Relaxed structures: amorphous SiO2/HfO2 with an oxide layer of 50% Ge and 50% V

Each slab has the added oxide between SiO2 below and HfO2 above. Learned potentials melted, quenched and relaxed it. DFT then relaxed only its middle, for up to 12 steps.

A slab (Ge4Hf24O114Si24V4), relaxed in r2SCAN:
170
Lattice="10.5 0 0 0 10.5 0 0 0 30" pbc="T T F"
O 0.666 5.363 5.398
O 9.705 2.914 5.48
O 4.953 0.424 5.839
O 2.442 7.147 5.768
O 10.183 0.298 5.907
O 7.594 1.298 5.918
O 0.193 8.203 6.004
O 2.316 9.972 6.005
Si 10.303 4.247 6.213
O 4.221 5.457 6.246
Si 0.956 6.766 6.221
Si 9.18 1.547 6.256
O 5.508 2.968 6.374
Si 6.073 1.426 6.521
O 6.653 5.391 6.511
O 4.506 8.368 6.466
Si 0.749 9.684 6.47
Si 3.874 9.891 6.541
O 9.153 5.271 6.672
Si 3.725 6.947 6.704
Si 5.353 4.503 6.891
O 0.578 3.699 7.535
Si 7.882 5.614 7.517
O 0.909 6.389 7.82
O 9.308 1.839 7.855
O 6.154 0.969 8.086
O 0.769 9.697 8.103
O 3.804 10.355 8.105
O 7.91 7.113 8.167
O 3.369 6.848 8.3
O 5.13 4.514 8.512
Si 10.492 2.656 8.63
O 7.689 4.542 8.738
O 1.204 1.643 9.008
Si 2.011 6.292 9.006
Si 4.909 0.551 9.055
Si 0.909 0.101 9.432
Si 6.329 4.643 9.611
O 2.178 4.84 9.701
Si 7.731 7.059 9.808
O 4.422 1.785 9.966
O 9.936 3.36 9.956
O 5.281 9.823 10.107
O 6.409 6.159 10.209
O 1.574 7.29 10.215
O 9.995 0.088 10.261
O 9.047 6.373 10.463
O 7.597 8.507 10.456
O 2.059 10.175 10.489
O 6.327 3.465 10.709
O 6.144 0.038 11.068
Si 4.981 2.696 11.19
Si 2.459 4.437 11.26
O 3.934 3.885 11.435
Si 10.29 3.286 11.533
O 1.405 3.293 11.704
Si 7.127 9.384 11.712
Si 9.74 0.374 11.843
Si 1.624 7.167 11.837
Si 9.37 6.131 12.032
Si 2.028 10 12.106
O 9.651 1.953 12.159
O 2.352 5.766 12.183
O 9.721 4.583 12.274
O 8.382 10.171 12.342
O 0.108 7.102 12.429
O 2.385 8.456 12.449
O 5.178 1.956 12.609
O 0.515 10.27 12.634
O 2.977 0.568 12.821
O 8.089 6.436 12.924
O 6.369 8.564 12.888
Si 4.089 1.38 13.655
Ge 6.924 7.252 13.891
O 5.695 6.123 14.355
O 3.485 2.665 14.481
O 4.736 0.3 14.681
Ge 10.083 8.952 15.244
O 7.792 7.765 15.317
O 7.154 1.982 15.545
O 1.075 8.061 15.598
Ge 5.147 5.987 16.009
O 5.07 8.593 16
O 3.503 6.447 16.079
V 3.725 3.104 16.196
V 4.618 10.111 16.3
O 5.146 4.247 16.508
O 4.084 1.657 16.813
O 2.394 3.797 16.942
O 2.958 9.816 16.912
O 8.936 0.54 17.034
V 7.486 1.483 16.999
Ge 7.988 7.328 17.039
Hf 2.328 7.694 17.043
O 9.395 8.505 17.002
O 6.207 0.042 17.246
O 6.444 6.28 17.217
O 8.976 3.199 17.287
O 9.063 5.907 17.345
O 6.678 2.49 18.328
V 9.341 4.441 18.26
O 1.444 6.327 18.265
O 7.587 8.263 18.628
O 0.925 8.721 18.607
Hf 9.552 9.802 18.612
O 4.188 5.748 18.714
O 3.72 8.292 18.706
Hf 5.814 4.516 18.752
O 4.12 3.306 18.859
O 0.479 3.845 18.945
Hf 2.465 4.664 18.947
O 0.498 0.682 19.045
O 4.321 0.334 19.091
Hf 2.446 10.028 19.197
O 7.928 4.38 19.274
Hf 6.167 10.05 19.332
O 8.045 0.432 19.488
O 6.157 6.14 20.132
O 9.614 6.189 20.143
Hf 0.82 7.285 20.147
Hf 4.25 7.149 20.232
Hf 4.225 1.984 20.343
Hf 0.754 2.259 20.295
Hf 7.559 2.303 20.265
Hf 7.903 7.141 20.366
O 2.436 1.007 20.582
O 2.455 6.121 20.558
O 9.455 8.735 20.579
O 6.001 0.982 20.741
O 2.393 3.475 20.709
O 5.888 3.507 20.707
O 5.886 8.631 20.718
O 9.415 2.869 20.804
O 2.374 8.751 20.782
O 0.678 2.273 22.407
O 4.181 2.27 22.402
O 7.679 2.274 22.401
O 0.686 7.523 22.388
O 4.181 7.521 22.399
O 7.68 7.524 22.392
O 0.686 4.798 22.591
O 4.183 4.798 22.592
O 7.683 4.801 22.59
O 4.185 10.049 22.598
O 0.684 10.053 22.585
O 7.682 10.051 22.593
Hf 2.434 3.682 22.885
Hf 5.933 3.684 22.881
Hf 9.432 3.686 22.886
Hf 2.433 8.935 22.877
Hf 5.934 8.936 22.883
Hf 9.433 8.938 22.871
Hf 0.682 1.018 23.986
Hf 4.184 1.021 23.987
Hf 7.683 1.022 23.985
Hf 0.686 6.275 23.975
Hf 4.184 6.269 23.982
Hf 7.684 6.274 23.977
O 9.434 7.569 24.342
O 2.433 2.314 24.361
O 5.931 2.315 24.356
O 9.426 2.318 24.363
O 2.436 5.124 24.407
O 5.934 5.122 24.405
O 9.435 5.129 24.405
O 2.428 7.567 24.352
O 5.936 7.564 24.355
O 2.429 10.372 24.406
O 5.936 10.373 24.413
O 9.435 10.374 24.403

A slab (Ge4Hf24O114Si24V4), relaxed in r2SCAN:
170
Lattice="10.5 0 0 0 10.5 0 0 0 30" pbc="T T F"
O 9.567 7.525 5.292
O 6.724 8.22 5.27
O 1.742 6.793 5.747
O 4.538 7.1 5.791
Si 8.147 7.855 6.059
Si 5.357 8.448 6.208
Si 0.199 6.823 6.27
O 7.968 3.675 6.44
O 10.166 5.298 6.519
Si 3.17 6.574 6.519
O 4.016 9.436 6.551
O 6.979 1.038 6.732
O 5.403 3.307 6.72
O 3.407 5.007 6.771
O 8.493 9.266 6.841
O 7.877 6.436 6.904
Si 6.842 2.643 7.068
Si 8.683 5.002 7.125
O 6.141 8.973 7.565
Si 7.304 10.127 7.553
Si 4.506 4.257 7.687
O 0.11 7.643 7.672
O 3.148 7.397 7.924
Si 3.329 9.028 7.999
O 1.824 9.548 8.248
O 5.345 5.358 8.6
O 6.963 2.756 8.678
O 3.683 3.305 8.698
O 8.854 4.557 8.699
Si 0.592 8.653 8.835
O 7.638 0.006 9.08
O 9.391 1.949 9.325
O 4.172 9.455 9.315
O 10.077 9.801 9.319
Si 8.332 3.192 9.404
Si 9.048 0.419 9.822
O 0.902 7.689 10.108
Si 5.305 5.789 10.187
Si 3.436 3.506 10.279
O 1.946 4.147 10.472
O 4.387 7.091 10.467
Si 4.337 8.685 10.725
O 6.777 6.161 10.768
O 7.84 3.448 10.895
O 4.569 4.516 10.895
O 3.467 2.097 11.084
O 9.081 0.446 11.448
O 5.69 9.209 11.408
O 9.21 7.112 11.489
Si 0.325 7.299 11.575
O 3.11 9.011 11.729
O 10.183 3.756 11.93
Si 1.187 4.316 11.895
Si 7.771 6.547 12.008
O 1.041 5.93 12.125
Si 8.609 3.702 12.279
O 1.649 0.611 12.408
Si 2.737 1.838 12.514
O 0.662 8.599 12.522
Si 1.955 9.539 12.716
O 8.07 5.145 12.796
O 2.036 3.283 12.887
Si 6.308 9.13 12.903
Si 8.577 0.765 12.966
O 7.072 7.681 12.96
O 7.206 10.442 13.101
O 8.349 2.372 13.166
O 3.855 1.246 13.54
O 5.128 9.347 13.991
O 9.472 0.26 14.247
O 2.602 9.531 14.293
O 1.502 7.148 14.443
Si 4.052 10.443 14.51
O 9.359 6.595 14.843
O 7.692 4.188 15.165
O 0.91 4.57 15.203
V 0.493 6.264 15.435
O 7.673 9.043 15.724
Ge 8.674 10.482 15.819
O 1.944 1.952 15.888
O 5.206 2.961 15.941
Ge 8.273 5.658 15.921
V 2.419 8.11 15.888
O 4.271 0.406 16.009
O 7.564 1.37 15.955
O 3.796 7.368 15.975
V 6.872 2.959 16.123
O 6.879 6.543 16.437
V 1.199 3.334 16.459
O 1.182 7.032 16.798
Hf 3.726 1.987 17.131
O 9.526 5.44 17.103
Ge 7.212 8.114 17.145
O 2.432 9.322 17.097
O 9.638 10.227 17.199
O 10.364 3.041 17.382
O 2.536 3.837 17.49
O 7.109 3.547 17.648
O 5.801 8.752 17.893
O 8.32 8.005 18.535
O 4.852 2.701 18.736
O 2.763 1.359 18.754
Hf 9.597 4.512 18.972
O 7.749 5.524 19.148
O 0.925 5.676 19.101
O 0.77 8.424 19.088
Hf 2.408 9.743 19.075
O 0.675 0.352 19.197
Hf 9.589 9.613 19.162
O 7.584 0.004 19.252
O 4.377 5.294 19.305
O 4.48 10.326 19.268
Hf 6.198 4.156 19.497
Hf 2.448 4.354 19.548
Ge 6.041 9.573 19.48
O 8.339 3.101 19.791
O 0.587 3.352 19.855
O 2.949 8.078 20.239
Hf 4.315 1.557 20.481
O 6.087 8.069 20.462
Hf 7.923 6.925 20.558
Hf 0.814 7.055 20.55
Hf 7.719 1.504 20.707
Hf 1.038 1.621 20.657
Hf 4.386 6.786 20.673
O 9.484 8.219 20.806
O 6.027 2.767 20.919
O 2.825 2.908 20.881
O 9.62 5.647 20.953
O 6.023 0.245 21.125
O 2.593 0.282 21.106
O 9.569 0.612 21.05
O 6.165 5.594 21.131
O 2.553 5.694 21.128
O 7.843 6.767 22.75
O 0.839 1.512 22.758
O 4.351 1.513 22.755
O 7.844 1.519 22.755
O 0.848 6.761 22.75
O 4.343 6.764 22.752
O 0.845 4.232 22.946
O 4.344 4.234 22.942
O 0.842 9.484 22.947
O 7.843 9.489 22.946
O 7.844 4.239 22.95
O 4.344 9.486 22.952
Hf 2.593 0.098 23.238
Hf 6.094 0.105 23.24
Hf 9.593 0.104 23.239
Hf 2.594 5.35 23.233
Hf 6.093 5.353 23.233
Hf 9.595 5.351 23.233
Hf 0.843 2.765 24.341
Hf 4.345 2.767 24.337
Hf 7.844 2.766 24.341
Hf 0.842 8.012 24.336
Hf 4.343 8.013 24.339
Hf 7.842 8.017 24.334
O 2.596 1.47 24.707
O 6.098 1.472 24.715
O 9.591 1.471 24.716
O 2.594 6.718 24.708
O 6.093 6.721 24.707
O 9.596 6.72 24.704
O 2.595 3.912 24.763
O 6.091 3.915 24.762
O 9.595 3.914 24.764
O 2.59 9.16 24.766
O 6.094 9.162 24.765
O 9.592 9.162 24.763

A slab (Ge4Hf24O114Si24V4), relaxed in r2SCAN:
170
Lattice="10.5 0 0 0 10.5 0 0 0 30" pbc="T T F"
O 8.241 4.316 5.415
O 5.349 4.508 5.548
O 0.232 5.026 5.534
O 10.277 2.437 5.937
O 2.716 5.594 5.948
O 0.695 7.567 6.005
Si 9.689 3.949 6.121
Si 6.854 4.629 6.23
O 0.072 10.287 6.183
O 8.18 1.117 6.377
Si 1.188 6.043 6.352
O 2.595 9.152 6.364
Si 3.985 4.705 6.473
O 5.634 1.477 6.597
Si 9.772 1.103 6.735
O 3.477 3.138 6.712
O 6.851 6.189 6.74
Si 0.996 9.025 6.671
O 5.046 8.304 7.176
Si 7.044 1.832 7.292
Si 4.295 1.884 7.409
O 6.988 3.467 7.381
Si 3.743 9.258 7.513
O 3.729 0.395 7.726
O 9.613 4.097 7.748
O 4.532 5.652 7.724
Si 5.669 6.847 7.679
O 0.929 5.877 7.963
O 0.747 9.041 8.282
O 9.845 1.242 8.386
O 7.288 1.22 8.788
O 4.702 2.615 8.793
Si 10.188 5.199 8.786
O 3.22 8.6 8.906
O 8.946 6.193 9.071
O 6.398 7.083 9.104
Si 1.732 8.568 9.533
Si 8.679 1.523 9.566
O 3.193 4.68 9.787
Si 4.442 3.646 10.014
O 5.927 4.296 10.044
Si 7.717 6.667 9.981
O 0.513 4.735 10.1
O 1.646 7.061 10.095
O 8.4 3.001 10.274
Si 1.942 5.503 10.446
O 8.169 8.127 10.598
O 1.528 9.61 10.736
O 8.859 0.403 10.761
Si 7.231 3.968 10.964
O 7.704 5.53 11.144
O 4.234 2.949 11.467
V 8.19 9.499 11.606
O 3.897 10.224 11.782
O 2.205 5.511 12.043
O 6.572 9.752 12.033
Si 2.246 10.233 12.067
O 1.587 1.227 12.198
O 6.683 3.292 12.336
O 4.934 7.435 12.319
O 0.425 3.631 12.683
Ge 4.965 9.16 12.653
Si 5.105 3.251 12.826
O 10.145 6.564 12.781
O 9.075 8.975 12.935
Ge 0.81 5.297 13.078
Si 1.13 2.308 13.32
O 4.71 4.713 13.407
O 2.097 9.395 13.383
Ge 4.468 6.395 13.729
O 4.851 2.055 13.901
Si 9.629 7.648 13.918
O 2.424 2.714 14.214
O 0.011 1.729 14.345
O 3.044 7.111 14.348
O 5.114 9.385 14.381
O 8.364 7.076 14.689
O 1.123 5.381 14.752
O 0.261 8.289 14.811
Si 3.598 1.833 14.954
O 5.623 6.827 15.016
Hf 2.149 8.702 15.299
O 2.93 0.385 15.409
Si 5.271 8.323 15.624
Ge 10.19 2.512 15.875
O 8.462 2.758 15.896
O 3.939 2.312 16.446
O 3.197 4.846 16.408
V 1.593 5.309 16.445
O 0.449 3.904 16.621
Hf 7.813 6.927 16.636
O 3.979 8.347 16.599
O 6.453 8.543 16.68
O 1.434 7.005 16.788
O 0.341 1.361 17.025
O 6.19 3.839 16.985
Si 7.779 3.592 17.138
O 8.378 5.081 17.212
O 9.296 7.869 17.172
O 1.574 9.55 17.196
Hf 2.597 0.879 17.516
Hf 4.442 4.027 17.897
Hf 0.396 8.284 18.24
O 4.138 10.431 18.405
O 8.268 2.658 18.454
O 2.964 2.756 18.514
O 1.546 5.176 18.487
O 4.224 6.049 18.51
Hf 5.06 8.034 18.573
O 6.818 7.011 18.681
Hf 10.151 1.236 18.938
O 5.549 2.307 18.946
O 9.551 9.806 18.952
O 9.723 6.277 19.249
O 1.523 0.877 19.409
O 6.199 9.603 19.374
O 0.329 3.066 19.513
V 5.14 0.814 19.637
V 0.207 4.859 19.576
O 1.538 7.625 19.677
O 6.508 4.616 20.118
Hf 2.89 6.275 20.129
Hf 7.888 6.147 20.198
Hf 2.239 2.775 20.342
Hf 7.379 2.896 20.323
Hf 7.953 9.838 20.302
O 4.227 7.792 20.448
O 3.621 4.325 20.587
O 3.856 1.249 20.712
O 9.025 1.15 20.682
O 8.981 4.394 20.689
O 6.537 0.999 20.771
O 8.576 8.026 20.787
O 1.174 4.898 20.921
O 2.607 2.786 22.38
O 7.857 2.779 22.381
O 2.606 6.281 22.38
O 7.856 6.283 22.38
O 2.605 9.779 22.379
O 7.855 9.782 22.381
O 5.135 2.781 22.578
O 10.387 2.78 22.576
O 5.135 6.282 22.575
O 10.385 6.276 22.577
O 5.136 9.782 22.577
O 10.383 9.779 22.577
Hf 4.023 1.03 22.861
Hf 9.272 1.031 22.863
Hf 4.021 4.531 22.863
Hf 9.271 4.528 22.863
Hf 4.021 8.032 22.862
Hf 9.271 8.028 22.862
Hf 1.359 2.78 23.966
Hf 6.609 2.78 23.967
Hf 1.359 6.278 23.966
Hf 6.607 6.281 23.965
Hf 1.358 9.778 23.964
Hf 6.609 9.781 23.968
O 2.655 1.032 24.332
O 7.906 1.034 24.338
O 2.655 4.534 24.339
O 7.903 4.531 24.335
O 2.656 8.03 24.337
O 7.907 8.031 24.339
O 0.214 1.03 24.389
O 5.463 1.03 24.392
O 0.212 4.529 24.393
O 5.462 4.532 24.39
O 0.214 8.028 24.387
O 5.464 8.033 24.389

A slab (Ge4Hf24O114Si24V4), relaxed in r2SCAN:
170
Lattice="10.5 0 0 0 10.5 0 0 0 30" pbc="T T F"
O 6.974 1.133 5.432
O 4.211 0.313 5.612
O 9.504 0.503 5.622
O 8.792 3.213 5.622
O 1.548 0.157 5.656
Si 8.408 1.641 6.02
O 10.424 8.464 6.149
Si 5.689 0.572 6.282
Si 2.854 0.858 6.328
O 9.564 5.928 6.27
Si 0.152 10.073 6.315
O 3.076 2.492 6.403
O 7.142 5.053 6.548
Si 8.686 4.574 6.567
O 6.045 9.573 6.777
Si 9.586 7.378 7.047
O 8.088 7.968 7.146
O 4.683 4.481 7.165
O 5.433 1.809 7.319
Si 4.251 2.934 7.465
Si 5.97 5.375 7.612
O 8.391 1.663 7.655
O 5.741 6.997 7.691
Si 6.633 8.383 7.689
O 2.651 0.529 7.938
O 0.504 2.255 7.993
O 0.215 10.229 7.951
O 9.149 4.119 8.061
Si 9.465 2.589 8.457
Si 1.196 0.878 8.572
O 10.138 7.206 8.58
O 3.826 2.789 9.004
O 6.43 4.784 9.048
O 6.766 9.087 9.132
O 9.451 2.393 10.053
Si 0.14 7.714 10.052
O 1.105 0.811 10.161
O 1.681 8.349 10.153
O 4.472 9.131 10.3
Si 3.09 3.154 10.425
Si 6.025 9.631 10.441
O 1.446 3.308 10.5
O 6.154 0.739 10.649
O 9.52 8.799 10.565
O 3.536 4.676 10.706
Si 6.659 4.773 10.675
Si 0.382 2.13 10.801
O 0.015 6.421 11.045
Si 3.067 8.645 11.008
O 8.169 5.2 11.068
O 6.335 3.274 11.186
O 3.369 1.976 11.518
O 5.665 5.791 11.494
O 6.949 9.049 11.644
O 3.441 7.222 11.682
Si 4.067 5.74 11.787
Si 6.41 1.814 11.857
Si 8.543 8.824 11.876
Si 9.252 5.987 11.998
O 2.841 9.904 12.046
O 10.478 1.794 12.29
O 8.624 7.379 12.564
O 7.834 1.711 12.654
O 9.138 9.983 12.84
V 3.626 0.763 12.909
O 5.275 1.531 12.986
Si 9.251 1.074 13.074
O 3.589 5.176 13.241
O 9.645 5.205 13.35
O 2.364 1.439 13.961
O 1.387 6.662 14.049
O 4.287 10.119 14.121
Si 2.585 5.656 14.402
O 9.857 1.332 14.567
V 1.034 1.093 15.102
Hf 10.255 6.017 15.059
O 1.649 4.457 15.151
O 8.924 7.536 15.358
O 1.097 10.085 15.511
O 3.523 6.261 15.58
O 6.168 8.478 15.662
Ge 4.801 9.633 15.73
O 6.556 3.825 15.974
O 3.924 3.375 16.151
O 9.436 4.517 16.196
O 3.335 8.865 16.284
V 7.724 8.109 16.444
O 8.379 1.825 16.599
O 1.399 2.04 16.608
Ge 2.26 3.611 16.619
V 8.124 3.495 16.716
Ge 2.743 7.328 16.724
O 5.059 0.441 16.81
O 1.062 6.805 16.838
Si 5.23 3.945 16.936
O 8.207 9.526 17.148
O 5.087 5.453 17.448
O 7.731 6.742 17.548
O 2.031 4.546 18.071
Hf 8.595 0.755 18.342
O 5.423 2.99 18.26
O 7.836 3.667 18.341
O 3.081 7.24 18.525
O 10.358 10.187 18.457
O 2.921 10.21 18.59
Hf 4.631 1 18.689
O 2.959 2.244 18.756
O 10.081 2.164 18.786
O 9.911 7.571 18.784
O 6.16 8.297 18.803
Hf 1.338 0.973 19.035
Hf 1.013 6.255 18.977
O 6.659 0.714 19.061
Hf 5.178 6.544 19.096
Ge 8.389 6.555 19.217
O 9.634 5.262 19.331
O 6.931 5.604 19.784
Hf 6.388 3.588 20.076
O 4.568 4.882 20.146
Hf 2.985 3.68 20.195
Hf 3.044 8.947 20.192
Hf 10.11 9.03 20.186
Hf 10.051 3.517 20.251
Hf 6.582 9.469 20.294
O 8.513 10.244 20.252
O 1.322 4.851 20.427
O 4.687 10.209 20.368
O 1.319 7.594 20.548
O 8.248 7.696 20.634
O 1.321 10.15 20.57
O 1.253 2.322 20.691
O 4.777 2.386 20.67
O 8.196 2.742 20.712
O 4.556 7.604 20.742
O 2.978 3.572 22.335
O 6.489 3.57 22.337
O 9.986 3.572 22.338
O 2.982 8.819 22.329
O 6.49 8.82 22.331
O 9.985 8.82 22.331
O 2.98 1.043 22.529
O 6.486 1.042 22.527
O 9.983 1.044 22.532
O 2.984 6.292 22.53
O 6.482 6.29 22.526
O 9.982 6.291 22.53
Hf 1.232 2.159 22.821
Hf 4.733 2.156 22.814
Hf 8.235 2.16 22.819
Hf 1.232 7.406 22.812
Hf 4.734 7.407 22.814
Hf 8.233 7.408 22.812
Hf 2.981 4.82 23.921
Hf 6.483 4.823 23.92
Hf 9.982 4.821 23.923
Hf 2.982 10.067 23.916
Hf 6.485 10.071 23.916
Hf 9.982 10.068 23.918
O 1.232 0.714 24.347
O 4.734 0.716 24.339
O 8.232 0.718 24.346
O 1.234 3.524 24.297
O 4.73 3.525 24.285
O 8.238 3.526 24.296
O 1.231 5.968 24.344
O 4.734 5.968 24.347
O 8.229 5.969 24.344
O 1.235 8.771 24.286
O 4.734 8.775 24.285
O 8.236 8.774 24.288

A slab (Ge4Hf24O114Si24V4), relaxed in r2SCAN:
170
Lattice="10.5 0 0 0 10.5 0 0 0 30" pbc="T T F"
O 3.003 5.303 5.403
O 2.218 7.992 5.436
O 0.328 6.162 5.636
O 0.389 10.054 5.673
Si 1.937 6.441 5.941
O 3.007 0.001 5.965
O 3.948 2.685 5.956
O 8.006 0.011 6.094
Si 4.059 4.326 6.249
O 5.602 4.932 6.183
O 9.13 8.247 6.162
Si 1.809 9.397 6.198
O 8.254 5.712 6.4
Si 9.542 6.713 6.514
Si 9.46 9.825 6.457
Si 3.913 1.186 6.675
O 5.473 0.71 6.831
Si 6.841 5.403 7.18
Si 6.946 0.243 7.337
O 2.064 6.485 7.566
O 3.537 4.511 7.729
O 1.465 8.93 7.761
O 9.767 10.467 7.947
O 6.519 6.773 8.003
O 10.076 6.903 8.04
O 3.166 1.264 8.121
O 7.048 4.171 8.235
O 6.835 9.361 8.207
O 7.665 1.368 8.288
Si 1.074 7.456 8.401
Si 9.141 1.09 8.963
Si 6.793 7.977 9.062
O 10.055 2.446 9.199
Si 3.402 4.222 9.27
O 1.962 3.514 9.425
Si 2.99 0.538 9.534
O 4.771 3.404 9.528
O 3.817 9.661 9.519
Si 6.309 3.862 9.645
O 1.131 7.255 9.99
O 8.109 7.686 9.97
O 3.454 5.568 10.149
Si 0.549 3.313 10.177
O 5.646 8.048 10.187
O 1.562 0.253 10.351
O 9.047 0.434 10.455
O 6.375 5.238 10.493
O 6.95 2.696 10.562
O 10.493 4.794 10.56
O 3.429 1.621 10.686
Si 4.445 8.896 10.806
Si 0.54 6.235 11.138
O 3.461 7.855 11.526
Si 2.048 1.318 11.552
O 0.938 2.5 11.568
Si 3.364 6.246 11.616
Si 8.318 7.628 11.592
O 9.798 6.987 11.856
O 4.883 9.995 11.893
Si 8.722 0.181 12.016
Si 6.25 5.444 12.098
O 1.83 5.947 12.116
O 8.181 9.151 12.137
Si 6.66 2.522 12.161
O 7.221 6.711 12.4
O 7.734 1.376 12.537
O 4.661 5.699 12.466
O 5.212 1.993 12.657
O 6.777 4.043 12.777
O 2.745 0.835 12.946
Si 4.4 0.617 12.963
O 9.951 0.287 13.118
O 4.844 0.059 14.419
O 7.725 10.455 14.739
Ge 9.412 0.527 14.789
O 9.64 2.23 15.203
O 2.873 5.95 15.179
O 5.655 5.158 15.325
V 6.228 0.376 15.512
O 6.333 1.933 15.696
O 3.379 3.126 15.686
Ge 3.99 4.762 15.756
O 10.183 4.947 16.038
O 8.099 6.712 16.067
O 9.967 10.082 16.091
V 9.489 3.469 16.45
Ge 6.986 5.442 16.405
O 7.826 3.905 16.518
O 1.577 0.943 16.672
O 3.997 8.409 16.68
Hf 2.665 7.064 16.846
O 0.875 7.963 16.766
V 2.921 1.889 16.916
O 4.25 0.867 17.124
Hf 9.786 6.75 17.123
O 6.466 9.991 17.087
O 3.924 5.353 17.437
Hf 0.503 9.869 17.815
O 9.935 3.068 18.017
O 1.049 5.65 18.036
O 6.617 5.647 18.142
O 9.31 8.539 18.206
Hf 4.463 9.626 18.188
O 2.663 2.572 18.442
O 7.23 1.919 18.554
O 2.428 9.641 18.556
Hf 7.716 10.495 18.637
O 9.713 0.631 18.826
O 5.525 7.863 18.869
O 9.154 6.097 18.959
O 2.842 7.036 18.996
Hf 4.718 5.928 19.232
Ge 7.632 5.259 19.647
V 1.467 5.37 19.641
O 5.935 10.483 19.586
Hf 9.688 2.294 20.042
O 5.876 4.426 20.044
O 3.067 4.683 20.017
O 0.516 9.056 20.097
O 0.673 3.974 20.206
Hf 9.386 7.885 20.201
Hf 6.357 2.406 20.266
O 8.25 3.769 20.264
O 7.894 9.16 20.321
Hf 2.385 8.402 20.397
Hf 2.595 2.685 20.46
O 4.027 9.459 20.517
Hf 5.882 8.646 20.655
O 0.964 1.532 20.847
O 4.379 1.89 20.798
O 0.904 6.613 20.794
O 8.008 1.355 20.931
O 7.657 6.598 20.852
O 4.504 6.883 20.992
O 2.627 7.912 22.541
O 6.131 7.916 22.54
O 9.634 7.913 22.538
O 2.627 2.664 22.557
O 6.124 2.665 22.554
O 9.625 2.667 22.555
O 2.629 0.137 22.745
O 6.128 0.139 22.749
O 9.63 0.139 22.742
O 2.631 5.383 22.74
O 6.129 5.386 22.733
O 9.629 5.385 22.738
Hf 0.879 1.253 23.037
Hf 4.378 1.254 23.041
Hf 7.88 1.254 23.038
Hf 0.881 6.5 23.021
Hf 4.379 6.502 23.02
Hf 7.88 6.503 23.019
Hf 2.63 3.918 24.139
Hf 6.128 3.921 24.134
Hf 9.627 3.919 24.136
Hf 2.629 9.161 24.129
Hf 6.13 9.163 24.13
Hf 9.631 9.162 24.126
O 0.875 2.619 24.511
O 4.38 2.623 24.514
O 7.877 2.625 24.51
O 0.879 7.864 24.497
O 4.383 7.869 24.492
O 7.882 7.87 24.492
O 0.879 5.062 24.554
O 4.38 5.067 24.555
O 7.876 5.068 24.553
O 0.879 10.306 24.558
O 4.376 10.31 24.564
O 7.882 10.311 24.559
